Relaxed structures from a DFT study of the Σ59 (553)[1-10] symmetric tilt grain boundary in CsCl-type RhAl

They can include metastable forms and reference structures, such as a clean host or a free molecule. Learned potentials proposed many of the starting structures, and made any amorphous part.

One form of the boundary (72 Al and 72 Rh atoms), relaxed in r2SCAN:
144
Lattice="4.2123 0 0 -2.1061 16.1776 0 0 0 28.9728" pbc="T T T"
Al 2.106 1.003 0.284
Rh 2.106 5.931 0.38
Al 2.106 10.878 0.559
Rh 2.106 15.818 0.807
Al 0 4.572 1.013
Rh 0 9.523 1.153
Al 0 14.448 1.399
Rh 2.106 3.205 1.593
Al 2.106 8.126 1.725
Rh 2.106 13.062 1.861
Al 0 1.853 2.257
Rh 0 6.767 2.288
Al 0 11.705 2.566
Rh 2.106 0.487 2.774
Al 2.106 5.393 2.912
Rh 2.106 10.305 3.095
Al 2.106 15.324 3.287
Rh 0 4.063 3.497
Al 0 8.948 3.747
Rh 0 13.924 3.82
Rh 2.106 7.561 4.141
Al 2.106 2.67 4.191
Al 2.106 12.509 4.241
Rh 0 1.294 4.716
Rh 0 11.238 5.16
Rh 2.106 4.982 5.38
Al 0 6.471 5.369
Al 2.106 9.622 5.567
Rh 2.106 14.557 5.573
Al 0 16.058 5.712
Al 0 3.582 6.007
Rh 2.106 2.346 6.669
Al 2.106 12.243 6.742
Rh 2.106 7.328 6.883
Rh 0 13.654 7.229
Al 0 8.632 7.369
Al 2.106 4.893 7.923
Al 2.106 15.072 7.901
Rh 2.106 10.025 8.007
Al 0 1.75 8.267
Rh 2.106 0.198 8.424
Al 0 11.4 8.438
Rh 0 6.385 8.707
Rh 2.106 12.738 9.167
Al 2.106 7.766 9.293
Rh 2.106 2.81 9.475
Al 0 14.137 9.685
Al 0 4.16 9.917
Rh 0 9.196 9.902
Rh 2.106 15.459 10.354
Al 2.106 10.545 10.477
Rh 2.106 5.549 10.576
Al 2.106 0.671 10.845
Al 0 6.932 11.143
Rh 0 11.927 11.065
Rh 0 2.012 11.421
Al 2.106 13.293 11.648
Rh 2.106 8.313 11.799
Al 2.106 3.376 11.934
Rh 0 14.644 12.256
Al 0 9.701 12.374
Rh 0 4.761 12.524
Al 2.106 16.016 12.801
Rh 2.106 11.074 12.973
Al 2.106 6.108 13.097
Rh 2.106 1.187 13.374
Al 0 12.45 13.568
Rh 0 7.493 13.706
Al 0 2.562 13.869
Rh 2.106 13.808 14.169
Al 2.106 8.865 14.316
Rh 2.106 3.932 14.461
Al 0 15.175 14.771
Rh 0 10.247 14.866
Al 0 5.3 15.046
Rh 0 0.359 15.294
Al 2.106 11.606 15.499
Rh 2.106 6.655 15.64
Al 2.106 1.729 15.886
Rh 0 12.973 16.079
Al 0 8.052 16.212
Rh 0 3.116 16.347
Al 2.106 14.325 16.743
Rh 2.106 9.41 16.774
Al 2.106 4.472 17.052
Rh 0 15.691 17.26
Al 0 10.784 17.398
Rh 0 5.873 17.581
Al 0 0.854 17.773
Rh 2.106 12.115 17.983
Al 2.106 7.23 18.233
Rh 2.106 2.253 18.307
Rh 0 8.616 18.627
Al 0 3.669 18.728
Al 0 13.507 18.677
Rh 2.106 14.884 19.202
Rh 2.106 4.94 19.646
Al 2.106 9.707 19.855
Rh 0 11.195 19.867
Rh 0 1.621 20.06
Al 0 6.556 20.053
Al 2.106 0.12 20.198
Al 2.106 12.595 20.493
Al 0 3.934 21.228
Rh 0 13.832 21.156
Rh 0 8.849 21.369
Rh 2.106 2.523 21.715
Al 2.106 7.546 21.855
Al 0 1.105 22.388
Al 0 11.284 22.41
Rh 0 6.152 22.493
Al 2.106 14.427 22.753
Al 2.106 4.777 22.924
Rh 0 15.98 22.91
Rh 2.106 9.793 23.193
Rh 0 3.44 23.653
Al 0 8.412 23.78
Rh 0 13.367 23.961
Al 2.106 2.04 24.171
Rh 2.106 6.982 24.389
Al 2.106 12.017 24.403
Rh 0 0.718 24.84
Al 0 5.633 24.963
Rh 0 10.629 25.063
Al 0 15.507 25.331
Rh 2.106 4.25 25.551
Al 2.106 9.246 25.629
Rh 2.106 14.165 25.907
Al 0 2.885 26.135
Rh 0 7.865 26.285
Al 0 12.801 26.42
Rh 2.106 1.534 26.743
Al 2.106 6.476 26.86
Rh 2.106 11.416 27.01
Al 0 0.162 27.287
Rh 0 5.104 27.46
Al 0 10.069 27.584
Rh 0 14.99 27.861
Al 2.106 3.728 28.054
Rh 2.106 8.685 28.192
Al 2.106 13.616 28.356
Rh 0 2.37 28.655
Al 0 7.313 28.803
Rh 0 12.246 28.948

One form of the boundary (68 Al and 68 Rh atoms), relaxed in r2SCAN:
136
Lattice="4.2123 0 0 -2.1061 16.1776 0 0 0 27.2952" pbc="T T T"
Rh -1.053 10.55 0.044
Al -1.053 15.486 0.322
Rh 1.053 4.25 0.557
Al 1.053 9.182 0.647
Rh 1.053 14.121 0.843
Al 3.159 2.875 1.153
Rh 3.159 7.815 1.266
Al -1.053 12.758 1.428
Rh 1.053 1.507 1.726
Al 1.053 6.431 1.869
Rh 1.053 11.378 1.909
Al 3.159 0.138 2.333
Rh 3.159 5.09 2.483
Al -1.053 10.031 2.603
Rh -1.053 14.95 2.819
Al 1.053 3.693 3.074
Rh 1.053 8.624 3.149
Al 1.053 13.613 3.336
Rh 3.159 2.355 3.643
Al 3.159 7.308 3.867
Rh -1.053 12.23 3.864
Al 1.053 0.911 4.286
Al 1.053 10.837 4.292
Rh 1.053 5.894 4.383
Rh 1.053 15.73 4.784
Al 3.159 4.568 5.159
Rh -1.053 9.593 5.172
Rh 1.053 3.206 5.567
Al 1.053 8.091 5.601
Rh 1.053 12.835 5.64
Al -1.053 14.284 5.791
Al 3.159 1.774 6.148
Rh 3.159 6.842 6.362
Rh 1.053 0.539 6.76
Al 1.053 10.485 6.803
Al 1.053 5.46 6.882
Rh -1.053 11.825 7.28
Rh 1.053 8.037 8.03
Al 1.053 13.21 7.988
Al 1.053 2.921 8.053
Al -1.053 9.416 8.327
Al 1.053 16.06 8.372
Rh -1.053 14.523 8.497
Rh 3.159 4.621 8.561
Rh 1.053 10.861 9.204
Al 1.053 5.926 9.388
Rh 1.053 0.93 9.569
Al -1.053 12.253 9.729
Rh 3.159 7.323 9.901
Al 3.159 2.326 9.956
Rh 1.053 13.594 10.421
Al 1.053 8.671 10.468
Rh 1.053 3.686 10.568
Al -1.053 14.965 10.926
Al 3.159 5.071 11.113
Rh -1.053 10.05 11.081
Rh 3.159 0.142 11.493
Al 1.053 11.413 11.682
Rh 1.053 6.446 11.814
Al 1.053 1.501 11.99
Rh -1.053 12.768 12.303
Al 3.159 7.826 12.36
Rh 3.159 2.893 12.541
Al 1.053 14.152 12.875
Rh 1.053 9.195 12.997
Al 1.053 4.24 13.082
Rh -1.053 15.499 13.446
Al -1.053 10.562 13.595
Rh 3.159 5.628 13.692
Al 3.159 0.692 13.97
Rh 1.053 11.927 14.204
Al 1.053 6.995 14.295
Rh 1.053 2.056 14.49
Al -1.053 13.302 14.801
Rh -1.053 8.363 14.913
Al 3.159 3.42 15.076
Rh 1.053 14.671 15.374
Al 1.053 9.746 15.516
Rh 1.053 4.799 15.556
Al -1.053 16.04 15.981
Rh -1.053 11.088 16.131
Al 3.159 6.147 16.25
Rh 3.159 1.228 16.467
Al 1.053 12.485 16.722
Rh 1.053 7.553 16.797
Al 1.053 2.565 16.983
Rh -1.053 13.822 17.291
Rh 3.159 3.947 17.512
Al -1.053 8.87 17.515
Al 1.053 5.34 17.94
Al 1.053 15.266 17.934
Rh 1.053 10.283 18.03
Rh 1.053 0.448 18.432
Rh 3.159 6.585 18.819
Al -1.053 11.61 18.806
Al 1.053 8.087 19.248
Rh 1.053 12.971 19.215
Rh 1.053 3.343 19.288
Al 3.159 1.894 19.438
Al -1.053 14.404 19.796
Rh -1.053 9.336 20.009
Rh 1.053 15.639 20.408
Al 1.053 5.692 20.45
Al 1.053 10.718 20.53
Rh 3.159 4.352 20.927
Al 1.053 2.967 21.635
Rh 1.053 8.14 21.677
Al 1.053 13.257 21.701
Al 1.053 0.118 22.019
Al 3.159 6.762 21.974
Rh 3.159 1.654 22.145
Rh -1.053 11.557 22.208
Rh 1.053 5.316 22.852
Al 1.053 10.252 23.035
Rh 1.053 15.247 23.217
Al 3.159 3.924 23.377
Rh -1.053 8.855 23.548
Al -1.053 13.852 23.604
Rh 1.053 2.584 24.069
Al 1.053 7.506 24.116
Rh 1.053 12.491 24.216
Al 3.159 1.212 24.574
Rh 3.159 6.127 24.728
Al -1.053 11.107 24.761
Rh -1.053 16.035 25.141
Al 1.053 4.765 25.329
Rh 1.053 9.732 25.462
Al 1.053 14.677 25.638
Rh 3.159 3.41 25.951
Al -1.053 8.352 26.008
Rh -1.053 13.284 26.189
Al 1.053 2.026 26.522
Rh 1.053 6.982 26.645
Al 1.053 11.938 26.729
Rh 3.159 0.679 27.093
Al 3.159 5.615 27.242

One form of the boundary (70 Al and 70 Rh atoms), relaxed in r2SCAN:
140
Lattice="4.2123 0 0 -2.1061 16.1776 0 0 0 28.2269" pbc="T T T"
Rh 0 12.201 0.069
Al 2.106 0.913 0.316
Rh 2.106 5.866 0.335
Al 2.106 10.864 0.616
Rh 2.106 15.753 0.917
Al 0 4.5 0.967
Rh 0 9.495 1.163
Al 0 14.364 1.531
Rh 2.106 3.11 1.562
Al 2.106 8.118 1.672
Rh 2.106 13.012 2.02
Rh 0 6.715 2.222
Al 0 1.753 2.27
Al 0 11.681 2.714
Al 2.106 5.329 2.803
Rh 2.106 0.368 2.867
Rh 2.106 10.313 3.1
Rh 0 4.022 3.429
Al 2.106 15.146 3.562
Al 0 8.895 3.679
Rh 2.106 7.493 4.003
Rh 0 13.782 4.017
Al 2.106 2.65 4.088
Rh 0 1.258 4.733
Rh 2.106 4.961 5.247
Al 0 6.409 5.206
Al 2.106 9.53 5.369
Rh 0 11.022 5.372
Al 2.106 12.749 5.388
Al 0 16.067 5.502
Al 0 3.608 5.948
Rh 2.106 2.371 6.51
Rh 2.106 7.328 6.676
Rh 0 13.705 6.787
Al 0 8.708 7.013
Al 2.106 15.038 7.367
Rh 2.106 10.144 7.642
Al 2.106 4.908 7.735
Al 0 11.527 8.01
Rh 2.106 0.176 8.082
Al 0 1.677 8.132
Rh 0 6.423 8.406
Rh 2.106 12.822 8.748
Al 2.106 7.859 8.998
Rh 2.106 2.825 9.241
Al 0 14.172 9.305
Rh 0 9.281 9.515
Al 0 4.198 9.641
Rh 2.106 15.541 9.958
Al 2.106 10.646 10.093
Rh 2.106 5.593 10.281
Al 2.106 0.702 10.547
Rh 0 11.994 10.67
Al 0 6.985 10.81
Rh 0 2.061 11.146
Al 2.106 13.369 11.229
Rh 2.106 8.382 11.435
Al 2.106 3.418 11.676
Rh 0 14.709 11.886
Al 0 9.77 11.984
Rh 0 4.801 12.224
Al 2.106 16.076 12.472
Rh 2.106 11.145 12.577
Al 2.106 6.151 12.77
Rh 2.106 1.243 13.093
Al 0 12.524 13.166
Rh 0 7.54 13.331
Al 0 2.609 13.644
Rh 2.106 13.884 13.791
Al 2.106 8.915 13.925
Rh 2.106 3.976 14.183
Rh 0 10.311 14.449
Al 0 15.265 14.43
Al 0 5.313 14.729
Rh 0 0.425 15.03
Al 2.106 11.678 15.081
Rh 2.106 6.682 15.276
Al 2.106 1.814 15.644
Rh 0 13.067 15.675
Al 0 8.06 15.786
Rh 0 3.166 16.133
Rh 2.106 9.463 16.336
Al 2.106 14.424 16.383
Al 2.106 4.496 16.828
Al 0 10.849 16.916
Rh 0 15.81 16.981
Rh 0 5.864 17.213
Rh 2.106 12.156 17.542
Al 0 1.031 17.675
Al 2.106 7.282 17.792
Rh 2.106 2.396 18.13
Rh 0 8.685 18.117
Al 0 13.528 18.201
Rh 2.106 14.92 18.846
Al 2.106 9.769 19.319
Rh 0 11.216 19.361
Al 0 3.428 19.501
Rh 2.106 5.155 19.485
Al 0 6.648 19.483
Al 2.106 0.11 19.615
Al 2.106 12.57 20.062
Rh 0 13.807 20.624
Rh 0 8.849 20.79
Rh 2.106 2.472 20.9
Al 2.106 7.47 21.126
Al 0 1.14 21.48
Rh 0 6.033 21.756
Al 0 11.27 21.848
Al 2.106 4.65 22.123
Al 2.106 14.501 22.245
Rh 0 16.002 22.196
Rh 2.106 9.754 22.52
Rh 0 3.356 22.862
Al 0 8.319 23.112
Al 2.106 2.005 23.418
Rh 0 13.353 23.355
Rh 2.106 6.896 23.629
Al 2.106 11.98 23.754
Rh 0 0.637 24.072
Al 0 5.532 24.207
Rh 0 10.585 24.394
Al 0 15.476 24.66
Rh 2.106 4.184 24.783
Al 2.106 9.192 24.923
Al 0 2.809 25.342
Rh 2.106 14.117 25.26
Rh 0 7.796 25.548
Al 0 12.76 25.789
Rh 2.106 1.469 25.999
Al 2.106 6.408 26.098
Rh 2.106 11.376 26.337
Al 0 0.101 26.586
Rh 0 5.032 26.691
Al 0 10.027 26.884
Rh 0 14.934 27.206
Al 2.106 3.653 27.28
Rh 2.106 8.637 27.444
Al 2.106 13.569 27.757
Rh 0 2.293 27.904
Al 0 7.262 28.039

One form of the boundary (68 Al and 68 Rh atoms), relaxed in r2SCAN:
136
Lattice="4.2123 0 0 -2.1061 16.1776 0 0 0 27.2747" pbc="T T T"
Rh 0 1.259 0.068
Al 0 6.21 0.266
Rh 0 11.096 0.52
Al 0 16.058 0.659
Rh 2.106 4.84 0.834
Al 2.106 9.732 1.119
Rh 2.106 14.674 1.244
Al 0 3.473 1.405
Rh 0 8.392 1.681
Al 0 13.298 1.875
Rh 2.106 2.093 1.98
Al 2.106 7.031 2.249
Rh 2.106 11.911 2.445
Al 0 0.715 2.554
Rh 0 5.662 2.745
Al 0 10.56 3.13
Rh 0 15.532 3.142
Al 2.106 4.295 3.369
Rh 2.106 9.206 3.664
Al 2.106 14.134 3.733
Rh 0 2.904 3.871
Al 0 7.881 4.338
Rh 0 12.78 4.336
Al 2.106 1.547 4.588
Rh 2.106 6.518 4.726
Rh 0 0.178 5.012
Al 2.106 11.411 5.024
Al 0 5.182 5.181
Rh 0 10.06 5.659
Al 0 14.992 5.719
Rh 2.106 3.779 5.812
Rh 2.106 13.666 6.145
Al 2.106 8.665 6.24
Al 0 2.356 6.283
Al 2.106 6.045 7.448
Al 2.106 15.919 7.448
Rh 0 4.618 7.474
Rh 2.106 11.057 7.509
Al 0 12.488 7.504
Rh 2.106 1.312 7.843
Rh 0 7.615 8.199
Al 0 2.576 8.781
Rh 2.106 13.778 8.813
Al 2.106 8.93 8.877
Rh 2.106 3.996 9.214
Al 0 15.153 9.19
Rh 0 10.315 9.429
Al 0 5.444 9.72
Rh 0 0.366 9.884
Al 2.106 11.614 10.005
Rh 2.106 6.749 10.223
Al 2.106 1.767 10.429
Al 0 8.121 10.716
Rh 0 13.006 10.66
Rh 0 3.151 11.139
Al 2.106 14.349 11.218
Rh 2.106 9.443 11.405
Al 2.106 4.539 11.624
Rh 0 15.763 11.791
Al 0 10.806 11.918
Rh 0 5.912 12.215
Al 0 0.947 12.388
Rh 2.106 12.158 12.562
Al 2.106 7.262 12.755
Rh 2.106 2.331 12.994
Al 0 13.535 13.113
Rh 0 8.614 13.342
Al 0 3.717 13.594
Rh 2.106 14.919 13.705
Al 2.106 9.968 13.904
Rh 2.106 5.081 14.157
Al 2.106 0.119 14.296
Rh 0 11.337 14.472
Al 0 6.446 14.756
Rh 0 1.504 14.882
Al 2.106 12.705 15.042
Rh 2.106 7.785 15.318
Al 2.106 2.879 15.513
Rh 0 14.085 15.617
Al 0 9.147 15.886
Rh 0 4.267 16.082
Al 2.106 15.463 16.191
Rh 2.106 10.516 16.382
Rh 2.106 0.645 16.78
Al 2.106 5.617 16.768
Al 0 11.883 17.006
Rh 0 6.971 17.302
Al 0 2.044 17.371
Rh 2.106 13.273 17.508
Rh 2.106 3.398 17.973
Al 2.106 8.297 17.975
Al 0 14.631 18.226
Rh 0 9.659 18.363
Rh 2.106 16 18.649
Al 0 4.767 18.661
Al 2.106 10.996 18.818
Rh 2.106 6.117 19.297
Al 2.106 1.186 19.356
Rh 0 12.398 19.449
Rh 0 2.511 19.782
Al 0 7.512 19.877
Al 2.106 13.821 19.921
Al 0 0.259 21.085
Al 2.106 3.69 21.141
Rh 0 5.12 21.146
Al 0 10.132 21.086
Rh 2.106 11.559 21.112
Rh 0 14.865 21.481
Rh 2.106 8.562 21.837
Rh 0 2.4 22.45
Al 2.106 13.601 22.419
Al 0 7.248 22.514
Al 2.106 1.025 22.827
Rh 0 12.181 22.851
Rh 2.106 5.862 23.067
Al 2.106 10.734 23.358
Rh 2.106 15.812 23.521
Al 0 4.563 23.643
Rh 0 9.429 23.861
Al 0 14.41 24.066
Rh 2.106 3.171 24.298
Al 2.106 8.057 24.353
Rh 2.106 13.027 24.777
Al 0 1.828 24.855
Rh 0 6.735 25.043
Al 0 11.639 25.261
Rh 2.106 0.415 25.429
Al 2.106 5.372 25.555
Rh 2.106 10.265 25.852
Al 2.106 15.23 26.026
Rh 0 4.02 26.2
Al 0 8.916 26.392
Rh 0 13.847 26.631
Al 2.106 2.643 26.75
Rh 2.106 7.563 26.979
Al 2.106 12.46 27.232

The cleaved cell (68 Al and 68 Rh atoms), relaxed in r2SCAN:
136
Lattice="4.2123 0 0 -2.1061 16.1776 0 0 0 40.2952" pbc="T T F"
Al 1.053 10.486 6.536
Rh -1.053 11.719 7.083
Al 1.053 13.184 7.499
Rh 1.053 8.299 7.767
Al 1.053 3.117 7.985
Al -1.053 9.473 8.236
Rh -1.053 14.433 8.216
Rh 3.16 4.496 8.511
Al 1.053 15.838 8.529
Al 1.053 5.956 8.844
Rh 1.053 10.926 8.97
Rh 1.053 0.956 9.262
Al -1.053 12.276 9.488
Rh 3.16 7.276 9.579
Al 3.16 2.299 9.675
Rh 1.053 13.602 10.113
Al 1.053 8.657 10.171
Rh 1.053 3.704 10.404
Al -1.053 14.962 10.619
Rh -1.053 10.057 10.815
Al 3.16 5.094 10.895
Rh 3.16 0.148 11.212
Al 1.053 11.423 11.427
Rh 1.053 6.448 11.511
Al 1.053 1.507 11.71
Rh -1.053 12.776 12.03
Al 3.16 7.822 12.054
Rh 3.16 2.885 12.294
Al 1.053 14.155 12.58
Rh 1.053 9.201 12.717
Al 1.053 4.253 12.846
Rh -1.053 15.508 13.155
Al -1.053 10.567 13.329
Rh 3.16 5.634 13.426
Al 3.16 0.697 13.711
Rh 1.053 11.937 13.938
Al 1.053 7.001 13.997
Rh 1.053 2.056 14.227
Al -1.053 13.313 14.523
Rh -1.053 8.365 14.629
Al 3.16 3.422 14.81
Rh 1.053 14.677 15.093
Al 1.053 9.748 15.236
Rh 1.053 4.807 15.292
Al -1.053 16.044 15.704
Rh -1.053 11.092 15.857
Al 3.16 6.157 15.976
Rh 3.16 1.232 16.203
Rh 1.053 7.558 16.515
Al 1.053 12.49 16.451
Al 1.053 2.568 16.709
Rh -1.053 13.827 17.012
Rh 3.16 3.956 17.241
Al -1.053 8.874 17.233
Al 1.053 5.351 17.668
Al 1.053 15.265 17.66
Rh 1.053 10.286 17.754
Rh 1.053 0.449 18.158
Rh 3.16 6.594 18.539
Al -1.053 11.612 18.533
Rh 1.053 12.97 18.942
Rh 1.053 3.348 19.007
Al 1.053 8.092 18.97
Al 3.16 1.891 19.157
Al -1.053 14.404 19.521
Rh -1.053 9.34 19.733
Rh 1.053 15.635 20.13
Al 1.053 5.699 20.171
Al 1.053 10.717 20.261
Rh 3.16 4.358 20.645
Al 1.053 2.967 21.347
Rh 1.053 8.157 21.404
Al 1.053 13.245 21.435
Al 3.16 6.775 21.693
Al 1.053 0.107 21.756
Rh 3.16 1.652 21.856
Rh -1.053 11.557 21.954
Rh 1.053 5.324 22.568
Al 1.053 10.259 22.778
Rh 1.053 15.237 22.938
Al 3.16 3.927 23.087
Rh -1.053 8.865 23.285
Al -1.053 13.836 23.34
Rh 1.053 2.583 23.77
Al 1.053 7.518 23.84
Rh 1.053 12.484 23.968
Al 3.16 1.204 24.28
Rh 3.16 6.136 24.437
Al -1.053 11.107 24.516
Rh -1.053 16.021 24.84
Al 1.053 4.771 25.038
Rh 1.053 9.739 25.213
Al 1.053 14.659 25.37
Rh 3.16 3.411 25.643
Al -1.053 8.361 25.742
Rh -1.053 13.266 25.938
Al 1.053 2.022 26.208
Rh 1.053 6.992 26.355
Al 1.053 11.926 26.525
Rh 3.16 0.668 26.78
Al 3.16 5.623 26.944
Rh -1.053 10.548 27.111
Al -1.053 15.467 27.305
Rh 1.053 4.252 27.539
Al 1.053 9.194 27.717
Rh 1.053 14.101 27.878
Al 3.16 2.877 28.126
Rh 3.16 7.82 28.271
Al -1.053 12.73 28.507
Rh 1.053 1.503 28.677
Al 1.053 6.457 28.865
Rh 1.053 11.366 29.041
Al 3.16 0.122 29.29
Rh 3.16 5.087 29.45
Al -1.053 10.022 29.675
Rh -1.053 14.934 29.79
Al 1.053 3.694 30.06
Rh 1.053 8.636 30.195
Al 1.053 13.561 30.442
Rh 3.16 2.346 30.581
Al 3.16 7.294 30.814
Rh -1.053 12.184 30.976
Al 1.053 0.946 31.2
Rh 1.053 5.896 31.321
Al 1.053 10.878 31.709
Rh 1.053 15.779 31.717
Al 3.16 4.49 32.077
Rh -1.053 9.455 32.084
Al -1.053 14.395 32.396
Rh 1.053 3.192 32.504
Al 1.053 8.144 32.79
Rh 1.053 13.12 32.797
Al 3.16 1.767 33.167
Rh 3.16 6.707 33.203
Rh 1.053 0.463 33.53
Al 1.053 5.369 33.76
